Relaxed structures from a DFT study of F on O's site next to Mg on Al's site in Al2O3 (R-3c)

They can include metastable forms and reference structures, such as a clean host or a free molecule. Learned potentials proposed many of the starting structures, and made any amorphous part.

A periodic cell (Al75FMgO113, charge +1, net moment 1 μB), relaxed in HSEsol:
190
Lattice="4.73 10.9236 -4.3021 7.0951 -9.5581 -4.3021 -11.8251 -1.3654 -4.3021" pbc="T T T"
O -0.738 -1.474 -11.833
O 1.638 0.113 -11.831
O -0.906 1.373 -11.818
Al 0.002 -0.003 -10.993
Al -0.008 -2.727 -10.519
Al -2.369 1.408 -10.481
Al 2.362 1.37 -10.517
O -1.672 -5.349 -9.688
O -3.817 -4.089 -9.679
O 0.92 -4.097 -9.67
O -1.642 -2.847 -9.672
O 3.087 -2.811 -9.706
O 5.446 -1.257 -9.679
O -4.005 -1.243 -9.694
O 0.713 -1.249 -9.681
O -1.472 0.004 -9.705
O 3.279 0.009 -9.682
O 5.453 1.245 -9.675
O -4.011 1.256 -9.678
O 0.719 1.252 -9.681
O -1.637 2.855 -9.668
O 3.089 2.85 -9.683
O -3.813 4.097 -9.673
O 0.913 4.092 -9.678
O -1.641 5.352 -9.679
Al -0.073 -5.444 -8.899
Al -2.368 6.828 -8.851
Al -4.733 -5.457 -8.847
Al -2.37 -1.362 -8.844
Al 7.085 -1.375 -8.843
Al 2.358 -1.331 -8.846
Al -4.735 2.737 -8.837
Al 0.002 2.731 -8.838
Al 4.727 2.73 -8.836
Al -4.702 -8.173 -8.365
Al -2.379 -4.087 -8.359
Al 2.435 -3.997 -8.449
Al -4.732 0.006 -8.352
Al -0.003 0.003 -8.363
Al 4.729 -0.001 -8.365
Al 9.462 -0.033 -8.403
Al -2.362 4.098 -8.359
Al -4.732 8.196 -8.37
Al 2.352 4.093 -8.348
F 1.485 -5.348 -7.572
O 8.69 1.479 -7.579
O -0.925 -9.563 -7.529
O -3.076 -8.298 -7.528
O -5.448 -6.713 -7.527
O -0.665 -6.684 -7.505
O -3.272 -5.462 -7.526
O -5.448 -4.209 -7.531
O -0.703 -4.233 -7.528
O 3.994 -4.208 -7.526
O -3.09 -2.616 -7.528
O 1.646 -2.622 -7.543
O 6.37 -2.616 -7.528
O -5.646 -1.365 -7.534
O -0.918 -1.368 -7.537
O 3.81 -1.368 -7.532
O 8.54 -1.362 -7.532
O -3.089 -0.11 -7.529
O 1.639 -0.113 -7.531
O 6.367 -0.11 -7.528
O -5.456 1.485 -7.517
O -0.727 1.471 -7.536
O 4.006 1.479 -7.528
O -3.286 2.735 -7.522
O 1.446 2.723 -7.527
O 6.176 2.742 -7.521
O -5.459 3.985 -7.521
O -0.722 3.981 -7.527
O 3.993 3.986 -7.514
O 8.751 3.981 -7.51
O -7.822 5.575 -7.52
O -3.092 5.572 -7.529
O 1.635 5.574 -7.519
O -5.656 6.832 -7.529
O -0.921 6.816 -7.531
O -3.093 8.076 -7.535
Al -7.09 -6.812 -6.688
Al -2.37 -6.83 -6.686
Mg 2.363 -6.844 -6.737
Al -4.734 -2.73 -6.693
Al 0.005 -2.733 -6.701
Al 4.733 -2.733 -6.687
Al 9.449 -2.728 -6.697
Al -7.098 1.359 -6.689
Al -2.363 1.367 -6.689
Al 2.366 1.361 -6.69
Al 7.054 1.367 -6.672
Al -4.734 5.463 -6.726
Al -0.004 5.454 -6.687
Al 4.723 5.464 -6.681
Al -2.381 9.547 -6.697
Al 2.334 -9.639 -6.257
Al -4.729 -5.462 -6.211
Al 4.728 -5.473 -6.212
Al -7.098 -1.369 -6.219
Al -2.363 -1.368 -6.213
Al 2.372 -1.369 -6.213
Al 7.09 -1.363 -6.216
Al -9.469 2.723 -6.224
Al -4.723 2.735 -6.207
Al 0.005 2.727 -6.214
Al 4.716 2.74 -6.206
Al -2.354 6.826 -6.226
Al 2.358 6.819 -6.211
Al 7.093 6.829 -6.206
Al -0.079 -5.476 -6.112
O 5.666 -6.828 -5.372
O -1.684 -5.572 -5.355
O 7.823 -5.571 -5.374
O -8.74 -3.984 -5.376
O -4.009 -3.985 -5.378
O 0.741 -4.012 -5.399
O 5.453 -3.985 -5.379
O -6.179 -2.734 -5.385
O -1.44 -2.745 -5.387
O 3.283 -2.736 -5.379
O -8.736 -1.478 -5.38
O -4.004 -1.479 -5.377
O 0.727 -1.492 -5.386
O 5.453 -1.475 -5.378
O -6.376 0.112 -5.394
O -1.639 0.104 -5.376
O 3.09 0.11 -5.381
O -8.533 1.38 -5.364
O -3.81 1.368 -5.37
O 0.92 1.358 -5.38
O 5.641 1.373 -5.372
O -1.629 2.611 -5.392
O 3.084 2.618 -5.373
O -4.007 4.221 -5.358
O 0.725 4.205 -5.378
O 5.45 4.21 -5.37
O -1.452 5.459 -5.375
O 3.281 5.463 -5.371
O 0.72 6.712 -5.375
O 5.452 6.716 -5.369
O 3.094 8.296 -5.385
O 0.921 9.529 -5.392
O 0.897 -6.81 -5.334
O 3.124 -5.595 -5.32
O -6.352 2.646 -5.332
O 3.137 -8.255 -5.195
Al -4.737 -0.005 -4.553
Al 4.845 -8.186 -4.506
Al -2.381 -4.084 -4.526
Al 2.382 -4.101 -4.531
Al -9.453 -0.003 -4.544
Al 0.007 -0.008 -4.546
Al 4.727 -0.001 -4.541
Al -2.341 4.076 -4.531
Al 2.361 4.095 -4.542
Al 4.734 8.192 -4.544
Al -4.735 -2.748 -4.069
Al 0.004 -2.736 -4.065
Al 4.734 -2.73 -4.061
Al -7.087 1.35 -4.051
Al -2.349 1.36 -4.061
Al 2.365 1.362 -4.064
Al 0.004 5.465 -4.062
Al 4.723 5.462 -4.059
Al 2.357 -6.792 -4.031
O 1.638 -5.337 -3.205
O -0.916 -4.101 -3.232
O 3.816 -4.087 -3.214
O -3.088 -2.847 -3.232
O 1.641 -2.846 -3.232
O -5.464 -1.301 -3.23
O -0.719 -1.26 -3.233
O 4.008 -1.254 -3.229
O -3.28 -0.002 -3.21
O 1.454 -0.008 -3.231
O -5.475 1.146 -3.232
O -0.708 1.243 -3.226
O 4.004 1.253 -3.228
O -2.991 2.838 -3.229
O 1.645 2.84 -3.224
O -0.894 4.112 -3.22
O 3.817 4.098 -3.214
O 1.644 5.35 -3.229
Al -2.354 -1.372 -2.405
Al 2.369 -1.371 -2.395
Al 0.002 2.73 -2.398
Al 0.016 -0.003 -1.919
O 0.92 -1.368 -1.078
O -1.621 -0.121 -1.068
O 0.731 1.479 -1.072

A periodic cell (Al75FMgO113), relaxed in HSEsol:
190
Lattice="4.73 10.9236 -4.3021 7.0951 -9.5581 -4.3021 -11.8251 -1.3654 -4.3021" pbc="T T T"
O -0.722 -1.482 -11.827
O 1.639 0.111 -11.832
O -0.913 1.365 -11.827
Al -0.001 0.002 -10.995
Al -0.001 -2.725 -10.518
Al -2.367 1.365 -10.513
Al 2.365 1.368 -10.52
O -1.671 -5.35 -9.689
O -3.816 -4.092 -9.677
O 0.922 -4.098 -9.668
O -1.638 -2.849 -9.67
O 3.09 -2.811 -9.704
O -4.007 -1.255 -9.672
O 0.725 -1.254 -9.679
O 5.452 -1.254 -9.676
O -1.444 -0.002 -9.675
O 3.282 0.009 -9.682
O -4.007 1.253 -9.67
O 0.727 1.252 -9.682
O 5.446 1.251 -9.674
O -1.643 2.841 -9.676
O 3.085 2.852 -9.686
O -3.814 4.097 -9.672
O 0.909 4.091 -9.681
O -1.642 5.348 -9.679
Al -0.07 -5.448 -8.898
Al -2.367 6.827 -8.85
Al -4.735 -5.463 -8.848
Al -2.366 -1.362 -8.841
Al 7.094 -1.361 -8.843
Al 2.365 -1.331 -8.845
Al -4.73 2.73 -8.842
Al -0.005 2.726 -8.846
Al 4.729 2.738 -8.837
Al -4.734 -8.194 -8.37
Al -2.38 -4.088 -8.36
Al 2.436 -4.003 -8.444
Al -4.73 0.001 -8.362
Al -0.005 -0.001 -8.366
Al 4.736 0.007 -8.365
Al 9.459 0.001 -8.362
Al -2.362 4.094 -8.368
Al 2.35 4.094 -8.353
Al -4.729 8.196 -8.368
F 1.492 -5.366 -7.575
O -0.928 -9.561 -7.531
O -3.086 -8.3 -7.534
O -5.453 -6.714 -7.529
O -0.678 -6.683 -7.516
O -3.276 -5.463 -7.528
O -5.449 -4.208 -7.529
O -0.702 -4.233 -7.529
O 4.002 -4.193 -7.536
O -3.087 -2.62 -7.522
O 1.649 -2.624 -7.539
O 6.373 -2.611 -7.528
O -5.648 -1.366 -7.53
O -0.915 -1.373 -7.529
O 3.812 -1.362 -7.531
O 8.544 -1.364 -7.525
O -3.087 -0.113 -7.525
O 1.639 -0.114 -7.529
O 6.374 -0.107 -7.526
O -5.455 1.482 -7.52
O -0.722 1.472 -7.535
O 4.002 1.478 -7.528
O 8.75 1.464 -7.501
O -3.284 2.735 -7.523
O 1.446 2.724 -7.529
O 6.168 2.738 -7.518
O -5.457 3.984 -7.525
O -0.721 3.983 -7.533
O 3.987 3.986 -7.514
O 8.739 3.981 -7.515
O -7.817 5.571 -7.518
O -3.088 5.573 -7.531
O 1.635 5.576 -7.52
O -5.649 6.827 -7.529
O -0.919 6.82 -7.53
O -3.087 8.082 -7.533
Mg 2.405 -6.882 -6.705
Al -7.099 -6.83 -6.695
Al -2.376 -6.834 -6.692
Al -4.734 -2.729 -6.689
Al 0.006 -2.734 -6.696
Al 4.736 -2.729 -6.686
Al 9.452 -2.727 -6.697
Al -7.095 1.359 -6.692
Al -2.361 1.367 -6.689
Al 2.367 1.364 -6.69
Al 7.096 1.374 -6.693
Al -4.729 5.46 -6.726
Al -0.003 5.457 -6.689
Al 4.733 5.458 -6.691
Al -2.359 9.562 -6.695
Al 2.363 -9.551 -6.208
Al -4.735 -5.463 -6.214
Al 4.719 -5.473 -6.212
Al -7.098 -1.368 -6.219
Al -2.365 -1.366 -6.209
Al 2.372 -1.366 -6.212
Al 7.093 -1.359 -6.213
Al -9.473 2.721 -6.226
Al -4.722 2.733 -6.208
Al 0.007 2.727 -6.221
Al 4.731 2.732 -6.213
Al -2.352 6.834 -6.225
Al 2.364 6.826 -6.207
Al 7.094 6.823 -6.213
Al -0.08 -5.475 -6.118
O 5.654 -6.833 -5.374
O -1.691 -5.569 -5.36
O 7.821 -5.573 -5.375
O -8.741 -3.984 -5.376
O -4.013 -3.985 -5.375
O 0.731 -4.003 -5.4
O 5.454 -3.981 -5.38
O -6.181 -2.734 -5.383
O -1.445 -2.742 -5.381
O 3.283 -2.725 -5.374
O -8.738 -1.477 -5.38
O -4.007 -1.479 -5.376
O 0.726 -1.488 -5.383
O 5.454 -1.474 -5.377
O -6.379 0.11 -5.4
O -1.636 0.107 -5.378
O 3.09 0.111 -5.38
O -8.537 1.379 -5.369
O -3.809 1.368 -5.375
O 0.922 1.36 -5.381
O 5.647 1.367 -5.373
O -1.623 2.614 -5.401
O 3.088 2.618 -5.374
O -4.006 4.226 -5.368
O 0.728 4.208 -5.383
O 5.451 4.209 -5.37
O -1.448 5.463 -5.38
O 3.283 5.464 -5.372
O 0.723 6.717 -5.374
O 5.453 6.716 -5.373
O 3.091 8.3 -5.375
O 0.921 9.551 -5.376
O 3.095 -8.14 -5.304
O 0.868 -6.795 -5.338
O 3.118 -5.543 -5.334
O -6.358 2.647 -5.346
Al 4.728 -8.201 -4.531
Al -2.384 -4.083 -4.523
Al 2.379 -4.101 -4.533
Al -9.459 0 -4.544
Al -4.741 -0.004 -4.532
Al 0.003 -0.004 -4.541
Al 4.731 0.001 -4.542
Al -2.336 4.079 -4.535
Al 2.364 4.095 -4.546
Al 4.729 8.194 -4.543
Al 2.37 -6.826 -4.093
Al -4.735 -2.736 -4.061
Al -0.001 -2.733 -4.061
Al 4.732 -2.731 -4.06
Al -7.088 1.352 -4.056
Al -2.355 1.367 -4.06
Al 2.364 1.363 -4.064
Al 0.007 5.472 -4.062
Al 4.727 5.461 -4.065
O -5.491 1.156 -3.256
O -2.981 2.866 -3.263
O 1.643 -5.348 -3.216
O -0.916 -4.101 -3.231
O 3.818 -4.082 -3.207
O -3.087 -2.844 -3.225
O 1.638 -2.845 -3.231
O -5.452 -1.289 -3.221
O -0.723 -1.259 -3.228
O 4.006 -1.253 -3.227
O -3.276 0.001 -3.223
O 1.451 -0.007 -3.231
O -0.709 1.246 -3.23
O 4.001 1.254 -3.23
O 1.642 2.842 -3.226
O -0.886 4.121 -3.222
O 3.816 4.096 -3.217
O 1.647 5.352 -3.231
Al -2.367 -1.361 -2.386
Al 2.364 -1.369 -2.393
Al -0.007 2.734 -2.393
Al 0.002 0.001 -1.912
O 0.918 -1.366 -1.076
O -1.633 -0.118 -1.069
O 0.73 1.478 -1.078

A periodic cell (Al75FMgO113, charge -2), relaxed in HSEsol:
190
Lattice="4.73 10.9236 -4.3021 7.0951 -9.5581 -4.3021 -11.8251 -1.3654 -4.3021" pbc="T T T"
O -0.722 -1.474 -11.833
O 1.639 0.103 -11.833
O -0.907 1.353 -11.825
Al 0.003 0.002 -10.992
Al -0.007 -2.712 -10.533
Al -2.364 1.36 -10.504
Al 2.366 1.36 -10.514
O 0.906 -4.053 -9.75
O -1.613 -5.343 -9.667
O -3.803 -4.097 -9.679
O -1.642 -2.831 -9.683
O 3.087 -2.835 -9.688
O -4.008 -1.257 -9.675
O 5.452 -1.256 -9.675
O 0.719 -1.237 -9.69
O -1.448 0 -9.668
O 3.279 -0.004 -9.68
O -4.009 1.243 -9.668
O 0.723 1.256 -9.677
O 5.441 1.256 -9.677
O -1.637 2.839 -9.664
O 3.073 2.836 -9.663
O -3.814 4.096 -9.675
O 0.901 4.094 -9.679
O -1.638 5.345 -9.669
Al 4.736 2.76 -8.852
Al -4.726 -5.463 -8.843
Al 0.093 -5.476 -8.816
Al -2.367 -1.366 -8.835
Al 2.36 -1.376 -8.847
Al 7.098 -1.357 -8.846
Al -4.73 2.73 -8.841
Al -0.004 2.73 -8.838
Al -2.372 6.821 -8.843
Al -4.735 -8.202 -8.367
Al -2.357 -4.103 -8.362
Al -4.732 -0.002 -8.37
Al 0 0.001 -8.362
Al 4.726 0.01 -8.368
Al 9.461 0 -8.366
Al -2.368 4.096 -8.366
Al 2.361 4.103 -8.364
Al -4.727 8.191 -8.374
Al 2.309 -4.143 -8.321
O 4.12 -4.166 -7.602
O 1.603 -2.557 -7.555
O -5.646 6.838 -7.553
O -0.935 -9.575 -7.532
O -3.111 -8.323 -7.519
O -0.809 -6.766 -7.526
O -5.462 -6.721 -7.529
O -3.3 -5.461 -7.525
O -5.457 -4.206 -7.53
O -0.777 -4.163 -7.479
O -3.102 -2.613 -7.534
O 6.396 -2.603 -7.531
O -5.651 -1.372 -7.54
O -0.931 -1.35 -7.52
O 3.814 -1.355 -7.528
O 8.551 -1.364 -7.526
O -3.096 -0.105 -7.522
O 1.641 -0.088 -7.533
O 6.373 -0.106 -7.531
O 8.751 1.449 -7.5
O -5.452 1.469 -7.542
O -0.723 1.478 -7.527
O 4.005 1.483 -7.528
O -3.283 2.73 -7.53
O 1.444 2.737 -7.526
O 6.173 2.735 -7.522
O 8.753 3.93 -7.46
O -5.453 3.984 -7.532
O -0.722 3.986 -7.528
O 3.99 3.988 -7.513
O -7.824 5.581 -7.547
O -3.091 5.576 -7.53
O 1.631 5.576 -7.527
O -0.92 6.823 -7.531
O -3.088 8.081 -7.531
Mg 2.279 -6.722 -6.848
Al -7.111 -6.835 -6.702
Al -2.399 -6.84 -6.686
Al -4.735 -2.732 -6.695
Al -0.024 -2.713 -6.661
Al 4.745 -2.733 -6.707
Al 9.474 -2.73 -6.684
Al -7.093 1.347 -6.701
Al -2.366 1.376 -6.682
Al 2.368 1.372 -6.694
Al 7.098 1.372 -6.698
Al -4.738 5.474 -6.68
Al -0.002 5.464 -6.69
Al 4.739 5.464 -6.7
Al -2.357 9.558 -6.695
F 2.125 -4.717 -6.647
Al 2.361 -9.51 -6.215
Al -4.743 -5.46 -6.216
Al -0.04 -5.457 -6.24
Al 4.744 -5.486 -6.198
Al -7.102 -1.38 -6.226
Al 2.358 -1.365 -6.225
Al 7.103 -1.365 -6.216
Al -2.385 -1.348 -6.208
Al -9.438 2.739 -6.198
Al -4.738 2.735 -6.204
Al 0.005 2.738 -6.214
Al 4.734 2.733 -6.222
Al -2.369 6.824 -6.208
Al 2.368 6.828 -6.21
Al 7.1 6.83 -6.248
O 5.691 -6.852 -5.373
O -1.675 -5.574 -5.371
O 7.841 -5.575 -5.365
O -8.741 -3.98 -5.374
O -4.014 -3.983 -5.377
O 5.478 -3.972 -5.383
O -6.186 -2.744 -5.388
O -1.492 -2.687 -5.351
O 3.284 -2.728 -5.382
O -8.74 -1.484 -5.385
O -4.025 -1.473 -5.38
O 0.716 -1.456 -5.376
O 5.458 -1.475 -5.385
O -6.387 0.079 -5.405
O -1.647 0.125 -5.375
O 3.086 0.111 -5.383
O -8.554 1.345 -5.386
O -3.817 1.371 -5.373
O 0.919 1.372 -5.377
O 5.644 1.361 -5.383
O -6.398 2.566 -5.433
O -1.627 2.627 -5.394
O 3.092 2.617 -5.379
O -3.991 4.213 -5.394
O 0.741 4.211 -5.381
O 5.454 4.207 -5.376
O -1.419 5.464 -5.396
O 3.284 5.46 -5.373
O 0.733 6.721 -5.373
O 5.456 6.716 -5.383
O 3.088 8.309 -5.376
O 0.915 9.56 -5.38
O 3.099 -8.134 -5.315
O 0.881 -6.773 -5.338
O 0.593 -3.945 -5.279
O 3.33 -5.623 -5.101
Al 2.354 -4.152 -4.632
Al 4.728 -0.006 -4.551
Al 4.735 8.192 -4.55
Al 4.723 -8.196 -4.531
Al -2.37 -4.085 -4.539
Al -9.462 -0.009 -4.539
Al -4.759 -0.002 -4.533
Al -0.007 0.009 -4.54
Al -2.343 4.111 -4.53
Al 2.374 4.094 -4.534
Al 2.401 -6.842 -4.106
Al -4.737 -2.736 -4.063
Al 4.719 -2.744 -4.067
Al -7.111 1.363 -4.062
Al 2.364 1.363 -4.068
Al 0.018 5.469 -4.058
Al 4.733 5.463 -4.065
Al -0.011 -2.725 -4.033
Al -2.369 1.388 -4.049
O -5.505 1.148 -3.262
O 1.643 -5.35 -3.224
O -0.942 -4.09 -3.198
O 3.828 -4.058 -3.171
O -3.1 -2.841 -3.221
O 1.638 -2.833 -3.223
O -5.455 -1.293 -3.222
O 4.004 -1.252 -3.235
O -0.732 -1.245 -3.217
O -3.28 0.005 -3.228
O 1.449 0 -3.231
O 4.003 1.246 -3.242
O -0.711 1.253 -3.229
O 1.655 2.841 -3.227
O -2.988 2.885 -3.247
O -0.851 4.106 -3.219
O 3.815 4.092 -3.234
O 1.659 5.354 -3.22
Al -2.382 -1.357 -2.386
Al 2.361 -1.371 -2.397
Al 0.019 2.732 -2.389
Al -0.004 0.002 -1.913
O 0.912 -1.361 -1.082
O -1.637 -0.114 -1.069
O 0.738 1.467 -1.08
